Relaxed crystal structures

Na2ZnSnSe4 (C2), relaxed in r2SCAN+rVV10:
{"group": "C2", "cell": {"a": 8.996, "b": 9.123, "c": 6.788, "beta": 131.05}, "sites": [["Na", "2a", 0, 0, 0], ["Na", "2b", 0, 0.229, 0.5], ["Zn", "2a", 0, 0.4339, 0], ["Sn", "2b", 0, 0.6831, 0.5], ["Se", "4c", 0.2063, 0.5304, 0.4463], ["Se", "4c", 0.2374, 0.8044, 0.9454]]}

HgZnSe2 (P-4m2), relaxed in r2SCAN+rVV10:
{"group": "P-4m2", "cell": {"a": 4.135, "c": 5.967}, "sites": [["Zn", "1a", 0, 0, 0], ["Hg", "1c", 0.5, 0.5, 0.5], ["Se", "2g", 0, 0.5, 0.2227]]}

Zn2GaSbSe2 (P3m1), relaxed in r2SCAN+rVV10:
{"group": "P3m1", "cell": {"a": 4.122, "c": 10.02}, "sites": [["Ga", "1a", 0, 0, 0], ["Se", "1a", 0, 0, 0.2471], ["Zn", "1b", "1/3", "2/3", 0.3236], ["Se", "1b", "1/3", "2/3", 0.5653], ["Zn", "1c", "2/3", "1/3", 0.6452], ["Sb", "1c", "2/3", "1/3", 0.9061]]}

Zn2InAsSe2 (P3m1), relaxed in r2SCAN+rVV10:
{"group": "P3m1", "cell": {"a": 4.116, "c": 10.017}, "sites": [["In", "1a", 0, 0, 0], ["Se", "1a", 0, 0, 0.2663], ["Zn", "1b", "1/3", "2/3", 0.3439], ["Se", "1b", "1/3", "2/3", 0.5854], ["Zn", "1c", "2/3", "1/3", 0.6646], ["As", "1c", "2/3", "1/3", 0.9071]]}

HgZnSe2 (P-4m2), relaxed in r2SCANh:
{"group": "P-4m2", "cell": {"a": 4.154, "c": 5.973}, "sites": [["Zn", "1a", 0, 0, 0], ["Hg", "1c", 0.5, 0.5, 0.5], ["Se", "2g", 0, 0.5, 0.2237]]}
